Relaxed structures from a DFT study of the reaction Ge2H5* → GeH* + GeH4(g) (elimination from an adsorbed fragment; the group's GeH3 leaves with one of its own H atoms) at the two atoms of one dimer (Ge-Ge2H5 and Ge-H) on otherwise H-covered Si(001)-2×1

They can include metastable forms and reference structures, such as a clean host or a free molecule. Learned potentials proposed many of the starting structures, and made any amorphous part.

A slab (Ge4H52Si110), relaxed in r2SCAN+rVV10 with the first 64 atoms held:
166
Lattice="15.3748 0 0 0 15.3748 0 0 0 27.5" pbc="T T F"
H 1.922 0.789 6
H 5.766 0.789 6
H 9.609 0.789 6
H 13.453 0.789 6
H 1.922 3.055 6
H 5.766 3.055 6
H 9.609 3.055 6
H 13.453 3.055 6
H 1.922 4.633 6
H 5.766 4.633 6
H 9.609 4.633 6
H 13.453 4.633 6
H 1.922 6.899 6
H 5.766 6.899 6
H 9.609 6.899 6
H 13.453 6.899 6
H 1.922 8.476 6
H 5.766 8.476 6
H 9.609 8.476 6
H 13.453 8.476 6
H 1.922 10.742 6
H 5.766 10.742 6
H 9.609 10.742 6
H 13.453 10.742 6
H 1.922 12.32 6
H 5.766 12.32 6
H 9.609 12.32 6
H 13.453 12.32 6
H 1.922 14.586 6
H 5.766 14.586 6
H 9.609 14.586 6
H 13.453 14.586 6
Si 1.922 1.922 6.968
Si 5.766 1.922 6.968
Si 9.609 1.922 6.968
Si 13.453 1.922 6.968
Si 1.922 5.766 6.968
Si 5.766 5.766 6.968
Si 9.609 5.766 6.968
Si 13.453 5.766 6.968
Si 1.922 9.609 6.968
Si 5.766 9.609 6.968
Si 9.609 9.609 6.968
Si 13.453 9.609 6.968
Si 1.922 13.453 6.968
Si 5.766 13.453 6.968
Si 9.609 13.453 6.968
Si 13.453 13.453 6.968
Si 0 1.922 8.327
Si 3.844 1.922 8.327
Si 7.687 1.922 8.327
Si 11.531 1.922 8.327
Si 0 5.766 8.327
Si 3.844 5.766 8.327
Si 7.687 5.766 8.327
Si 11.531 5.766 8.327
Si 0 9.609 8.327
Si 3.844 9.609 8.327
Si 7.687 9.609 8.327
Si 11.531 9.609 8.327
Si 0 13.453 8.327
Si 3.844 13.453 8.327
Si 7.687 13.453 8.327
Si 11.531 13.453 8.327
Si 3.876 0 9.684
Si 7.654 0 9.684
Si 11.564 0 9.684
Si 15.342 0 9.684
Si 3.875 3.843 9.682
Si 7.655 3.843 9.684
Si 11.565 3.843 9.683
Si 15.343 3.843 9.683
Si 3.877 7.687 9.685
Si 7.656 7.687 9.686
Si 11.563 7.687 9.685
Si 15.341 7.687 9.686
Si 3.875 11.532 9.683
Si 7.655 11.531 9.684
Si 11.565 11.532 9.683
Si 15.343 11.532 9.683
Si 1.922 0 10.958
Si 9.609 0 10.957
Si 1.922 3.844 10.959
Si 9.611 3.842 10.957
Si 1.922 7.687 10.959
Si 9.61 7.687 10.963
Si 1.922 11.531 10.959
Si 9.61 11.532 10.957
Si 5.765 0 11.125
Si 13.453 0 11.126
Si 5.763 3.841 11.122
Si 13.454 3.842 11.124
Si 5.767 7.687 11.127
Si 13.451 7.687 11.129
Si 5.763 11.534 11.122
Si 13.454 11.533 11.124
Si 1.922 1.922 12.275
Si 9.609 1.921 12.273
Si 1.923 5.765 12.275
Si 9.613 5.762 12.275
Si 1.922 9.609 12.275
Si 9.611 9.613 12.276
Si 1.922 13.453 12.274
Si 9.609 13.454 12.274
Si 5.764 1.921 12.527
Si 13.453 1.921 12.528
Si 5.762 5.761 12.523
Si 13.455 5.762 12.528
Si 5.762 9.614 12.523
Si 13.454 9.613 12.528
Si 5.764 13.454 12.527
Si 13.453 13.453 12.528
Si 0.109 1.922 13.768
Si 3.734 1.922 13.768
Si 7.795 1.918 13.766
Si 11.421 1.917 13.767
Si 7.793 5.742 13.753
Si 11.425 5.741 13.767
Si 0.11 5.765 13.769
Si 3.735 5.765 13.77
Si 0.11 9.61 13.769
Si 3.735 9.61 13.77
Si 7.792 9.632 13.755
Si 11.424 9.634 13.766
Si 0.109 13.453 13.768
Si 3.734 13.453 13.768
Si 7.795 13.458 13.766
Si 11.421 13.458 13.767
Si 0.718 0 14.987
Si 3.126 0 14.987
Si 8.404 0 14.987
Si 10.812 0 14.988
Si 0.719 3.843 14.988
Si 3.127 3.843 14.989
Si 8.402 3.835 14.988
Si 10.81 3.831 14.992
Si 0.718 7.687 14.987
Si 3.127 7.687 14.989
Ge 8.339 7.687 15.037
Ge 10.84 7.688 15.027
Si 0.718 11.531 14.988
Si 3.127 11.532 14.989
Si 8.401 11.54 14.988
Si 10.81 11.544 14.991
H 0.182 -0.001 16.381
H 3.662 0 16.381
H 7.867 0 16.38
H 11.349 0 16.381
H 0.183 3.843 16.382
H 3.663 3.843 16.383
H 7.864 3.841 16.381
H 11.347 3.834 16.385
H 0.183 7.687 16.381
H 3.66 7.688 16.384
H 0.182 11.531 16.382
H 3.663 11.532 16.382
H 7.864 11.535 16.382
H 11.347 11.541 16.385
H 11.405 7.69 16.456
Ge 7.34 7.657 17.247
H 6.43 6.431 17.359
H 6.464 8.901 17.418
H 9.949 6.389 18.699
Ge 9.045 7.593 18.939
H 9.892 8.859 18.854
H 8.446 7.492 20.338

A slab (Ge3H48Si110), relaxed in r2SCAN+rVV10 with the first 64 atoms held:
161
Lattice="15.3748 0 0 0 15.3748 0 0 0 27.5" pbc="T T F"
H 1.922 0.789 6
H 5.766 0.789 6
H 9.609 0.789 6
H 13.453 0.789 6
H 1.922 3.055 6
H 5.766 3.055 6
H 9.609 3.055 6
H 13.453 3.055 6
H 1.922 4.633 6
H 5.766 4.633 6
H 9.609 4.633 6
H 13.453 4.633 6
H 1.922 6.899 6
H 5.766 6.899 6
H 9.609 6.899 6
H 13.453 6.899 6
H 1.922 8.476 6
H 5.766 8.476 6
H 9.609 8.476 6
H 13.453 8.476 6
H 1.922 10.742 6
H 5.766 10.742 6
H 9.609 10.742 6
H 13.453 10.742 6
H 1.922 12.32 6
H 5.766 12.32 6
H 9.609 12.32 6
H 13.453 12.32 6
H 1.922 14.586 6
H 5.766 14.586 6
H 9.609 14.586 6
H 13.453 14.586 6
Si 1.922 1.922 6.968
Si 5.766 1.922 6.968
Si 9.609 1.922 6.968
Si 13.453 1.922 6.968
Si 1.922 5.766 6.968
Si 5.766 5.766 6.968
Si 9.609 5.766 6.968
Si 13.453 5.766 6.968
Si 1.922 9.609 6.968
Si 5.766 9.609 6.968
Si 9.609 9.609 6.968
Si 13.453 9.609 6.968
Si 1.922 13.453 6.968
Si 5.766 13.453 6.968
Si 9.609 13.453 6.968
Si 13.453 13.453 6.968
Si 0 1.922 8.327
Si 3.844 1.922 8.327
Si 7.687 1.922 8.327
Si 11.531 1.922 8.327
Si 0 5.766 8.327
Si 3.844 5.766 8.327
Si 7.687 5.766 8.327
Si 11.531 5.766 8.327
Si 0 9.609 8.327
Si 3.844 9.609 8.327
Si 7.687 9.609 8.327
Si 11.531 9.609 8.327
Si 0 13.453 8.327
Si 3.844 13.453 8.327
Si 7.687 13.453 8.327
Si 11.531 13.453 8.327
Si 3.874 0.002 9.679
Si 7.654 0.001 9.68
Si 11.573 0.002 9.676
Si 15.345 0 9.683
Si 3.877 3.843 9.681
Si 7.657 3.844 9.683
Si 11.572 3.841 9.677
Si 15.35 3.841 9.679
Si 3.876 7.689 9.685
Si 7.656 7.69 9.69
Si 11.555 7.694 9.695
Si 15.34 7.689 9.686
Si 3.871 11.531 9.682
Si 7.654 11.528 9.689
Si 11.55 11.522 9.696
Si 15.34 11.531 9.684
Si 9.618 0.004 10.938
Si 9.619 3.838 10.946
Si 1.923 0 10.958
Si 1.926 3.844 10.958
Si 1.921 7.69 10.961
Si 9.601 7.696 10.986
Si 1.919 11.53 10.96
Si 9.595 11.502 10.991
Si 5.761 0.007 11.115
Si 13.458 -0.001 11.123
Si 5.764 3.846 11.12
Si 13.463 3.835 11.113
Si 5.765 7.697 11.129
Si 13.449 7.69 11.131
Si 5.759 11.532 11.12
Si 13.45 11.532 11.124
Si 9.624 13.462 12.247
Si 1.924 1.922 12.273
Si 9.615 1.918 12.263
Si 1.928 5.767 12.275
Si 9.631 5.753 12.263
Si 1.923 9.61 12.28
Si 1.924 13.453 12.274
Si 9.594 9.59 12.364
Si 5.765 1.925 12.522
Si 13.458 1.92 12.524
Si 5.756 5.769 12.518
Si 13.47 5.752 12.511
Si 5.755 9.621 12.534
Si 13.453 9.618 12.533
Si 5.755 13.462 12.507
Si 13.458 13.454 12.526
Si 7.802 5.736 13.715
Si 11.451 5.722 13.748
Si 7.8 13.494 13.704
Si 0.113 1.922 13.767
Si 3.737 1.923 13.766
Si 7.8 1.922 13.753
Si 11.425 1.911 13.758
Si 0.114 5.762 13.763
Si 3.736 5.769 13.775
Si 0.11 9.611 13.771
Si 3.732 9.609 13.78
Si 11.438 9.628 13.804
Si 0.112 13.453 13.768
Si 3.736 13.453 13.768
Si 11.424 13.46 13.759
Si 7.733 9.639 13.86
Si 0.72 0 14.987
Si 3.129 0.001 14.986
Si 8.404 0.005 14.968
Si 10.811 -0.001 14.98
Si 0.72 3.843 14.986
Si 3.129 3.843 14.988
Si 8.409 3.839 14.968
Si 10.818 3.824 14.98
Ge 10.913 7.648 15.041
Si 0.711 7.685 14.984
Si 3.119 7.687 14.997
Si 0.72 11.533 14.991
Si 3.13 11.534 14.994
Si 8.402 11.633 14.985
Si 10.811 11.558 15.001
Ge 8.43 7.527 15.149
H 0.185 0.001 16.38
H 3.665 0.001 16.38
H 11.344 -0.001 16.375
H 0.183 3.844 16.379
H 3.664 3.841 16.382
H 11.352 3.829 16.374
H 7.864 3.854 16.359
H 0.171 7.68 16.376
H 3.636 7.68 16.396
Ge 6.968 8.981 16.356
H 0.182 11.535 16.383
H 3.663 11.54 16.388
H 11.332 11.586 16.4
H 7.875 11.848 16.358
H 7.854 15.356 16.356
H 11.497 7.631 16.462
H 8.237 9.601 17.068
